Relaxed structures from a DFT study of Ir (Fm-3m); under a constant hydrostatic tension of 2 GPa, in tension along [111]

They can include metastable forms, forms that only their symmetry keeps from distorting, and reference structures, such as a clean host or a free molecule. Many lattices were held, and may come from another functional.

The crystal (Ir), relaxed in r2SCAN with its tensile strain held at 1% and its other strains free, under a hydrostatic tension of 2 GPa:
{"group": "R-3m", "cell": {"a": 2.717, "c": 6.736}, "sites": [["Ir", "3a", 0, 0, 0]]}

The crystal (Ir), relaxed in r2SCAN with its tensile strain held at 2.5% and its other strains free, under a hydrostatic tension of 2 GPa:
{"group": "R-3m", "cell": {"a": 2.71, "c": 6.836}, "sites": [["Ir", "3a", 0, 0, 0]]}

The crystal (Ir), relaxed in r2SCAN with its tensile strain held at 5% and its other strains free, under a hydrostatic tension of 2 GPa:
{"group": "R-3m", "cell": {"a": 2.699, "c": 7.002}, "sites": [["Ir", "3a", 0, 0, 0]]}

The crystal (Ir), relaxed in r2SCAN with its tensile strain held at 7.5% and its other strains free, under a hydrostatic tension of 2 GPa:
{"group": "R-3m", "cell": {"a": 2.69, "c": 7.169}, "sites": [["Ir", "3a", 0, 0, 0]]}

The crystal (Ir), relaxed in r2SCAN with its tensile strain held at 10% and its other strains free, under a hydrostatic tension of 2 GPa:
{"group": "R-3m", "cell": {"a": 2.682, "c": 7.336}, "sites": [["Ir", "3a", 0, 0, 0]]}

The crystal (Ir), relaxed in r2SCAN with its tensile strain held at 12.5% and its other strains free, under a hydrostatic tension of 2 GPa:
{"group": "R-3m", "cell": {"a": 2.673, "c": 7.503}, "sites": [["Ir", "3a", 0, 0, 0]]}

The crystal (Ir), relaxed in r2SCAN with its tensile strain held at 15% and its other strains free, under a hydrostatic tension of 2 GPa:
{"group": "R-3m", "cell": {"a": 2.663, "c": 7.669}, "sites": [["Ir", "3a", 0, 0, 0]]}

The crystal (Ir), relaxed in r2SCAN with its tensile strain held at 20% and its other strains free, under a hydrostatic tension of 2 GPa:
{"group": "R-3m", "cell": {"a": 2.647, "c": 8.003}, "sites": [["Ir", "3a", 0, 0, 0]]}

The crystal (Ir), relaxed in r2SCAN with its tensile strain held at 22.5% and its other strains free, under a hydrostatic tension of 2 GPa:
{"group": "R-3m", "cell": {"a": 2.639, "c": 8.169}, "sites": [["Ir", "3a", 0, 0, 0]]}

The crystal (Ir), relaxed in r2SCAN with its tensile strain held at 17.5% and its other strains free, under a hydrostatic tension of 2 GPa:
{"group": "R-3m", "cell": {"a": 2.655, "c": 7.836}, "sites": [["Ir", "3a", 0, 0, 0]]}

The crystal (Ir), relaxed in PBEsol with its tensile strain held at 1% and its other strains free, under a hydrostatic tension of 2 GPa:
{"group": "R-3m", "cell": {"a": 2.707, "c": 6.711}, "sites": [["Ir", "3a", 0, 0, 0]]}

The crystal (Ir), relaxed in PBEsol with its tensile strain held at 2.5% and its other strains free, under a hydrostatic tension of 2 GPa:
{"group": "R-3m", "cell": {"a": 2.7, "c": 6.811}, "sites": [["Ir", "3a", 0, 0, 0]]}

The crystal (Ir), relaxed in PBEsol with its tensile strain held at 5% and its other strains free, under a hydrostatic tension of 2 GPa:
{"group": "R-3m", "cell": {"a": 2.689, "c": 6.977}, "sites": [["Ir", "3a", 0, 0, 0]]}

The crystal (Ir), relaxed in PBEsol with its tensile strain held at 7.5% and its other strains free, under a hydrostatic tension of 2 GPa:
{"group": "R-3m", "cell": {"a": 2.68, "c": 7.143}, "sites": [["Ir", "3a", 0, 0, 0]]}

The crystal (Ir), relaxed in PBEsol with its tensile strain held at 10% and its other strains free, under a hydrostatic tension of 2 GPa:
{"group": "R-3m", "cell": {"a": 2.672, "c": 7.309}, "sites": [["Ir", "3a", 0, 0, 0]]}

The crystal (Ir), relaxed in PBEsol with its tensile strain held at 12.5% and its other strains free, under a hydrostatic tension of 2 GPa:
{"group": "R-3m", "cell": {"a": 2.662, "c": 7.475}, "sites": [["Ir", "3a", 0, 0, 0]]}

The crystal (Ir), relaxed in PBEsol with its tensile strain held at 15% and its other strains free, under a hydrostatic tension of 2 GPa:
{"group": "R-3m", "cell": {"a": 2.653, "c": 7.642}, "sites": [["Ir", "3a", 0, 0, 0]]}

The crystal (Ir), relaxed in PBEsol with its tensile strain held at 20% and its other strains free, under a hydrostatic tension of 2 GPa:
{"group": "R-3m", "cell": {"a": 2.637, "c": 7.974}, "sites": [["Ir", "3a", 0, 0, 0]]}

The crystal (Ir), relaxed in PBEsol with its tensile strain held at 22.5% and its other strains free, under a hydrostatic tension of 2 GPa:
{"group": "R-3m", "cell": {"a": 2.629, "c": 8.14}, "sites": [["Ir", "3a", 0, 0, 0]]}

The crystal (Ir), relaxed in PBEsol with its tensile strain held at 17.5% and its other strains free, under a hydrostatic tension of 2 GPa:
{"group": "R-3m", "cell": {"a": 2.645, "c": 7.808}, "sites": [["Ir", "3a", 0, 0, 0]]}

The crystal (Ir), relaxed in RPBE with its tensile strain held at 1% and its other strains free, under a hydrostatic tension of 2 GPa:
{"group": "R-3m", "cell": {"a": 2.748, "c": 6.811}, "sites": [["Ir", "3a", 0, 0, 0]]}

The crystal (Ir), relaxed in RPBE with its tensile strain held at 2.5% and its other strains free, under a hydrostatic tension of 2 GPa:
{"group": "R-3m", "cell": {"a": 2.74, "c": 6.912}, "sites": [["Ir", "3a", 0, 0, 0]]}

The crystal (Ir), relaxed in RPBE with its tensile strain held at 5% and its other strains free, under a hydrostatic tension of 2 GPa:
{"group": "R-3m", "cell": {"a": 2.73, "c": 7.08}, "sites": [["Ir", "3a", 0, 0, 0]]}

The crystal (Ir), relaxed in RPBE with its tensile strain held at 7.5% and its other strains free, under a hydrostatic tension of 2 GPa:
{"group": "R-3m", "cell": {"a": 2.721, "c": 7.249}, "sites": [["Ir", "3a", 0, 0, 0]]}

The crystal (Ir), relaxed in RPBE with its tensile strain held at 10% and its other strains free, under a hydrostatic tension of 2 GPa:
{"group": "R-3m", "cell": {"a": 2.713, "c": 7.418}, "sites": [["Ir", "3a", 0, 0, 0]]}

The crystal (Ir), relaxed in RPBE with its tensile strain held at 12.5% and its other strains free, under a hydrostatic tension of 2 GPa:
{"group": "R-3m", "cell": {"a": 2.704, "c": 7.586}, "sites": [["Ir", "3a", 0, 0, 0]]}

The crystal (Ir), relaxed in RPBE with its tensile strain held at 15% and its other strains free, under a hydrostatic tension of 2 GPa:
{"group": "R-3m", "cell": {"a": 2.694, "c": 7.755}, "sites": [["Ir", "3a", 0, 0, 0]]}

The crystal (Ir), relaxed in RPBE with its tensile strain held at 20% and its other strains free, under a hydrostatic tension of 2 GPa:
{"group": "R-3m", "cell": {"a": 2.678, "c": 8.092}, "sites": [["Ir", "3a", 0, 0, 0]]}

The crystal (Ir), relaxed in RPBE with its tensile strain held at 22.5% and its other strains free, under a hydrostatic tension of 2 GPa:
{"group": "R-3m", "cell": {"a": 2.67, "c": 8.261}, "sites": [["Ir", "3a", 0, 0, 0]]}

The crystal (Ir), relaxed in RPBE with its tensile strain held at 17.5% and its other strains free, under a hydrostatic tension of 2 GPa:
{"group": "R-3m", "cell": {"a": 2.685, "c": 7.923}, "sites": [["Ir", "3a", 0, 0, 0]]}
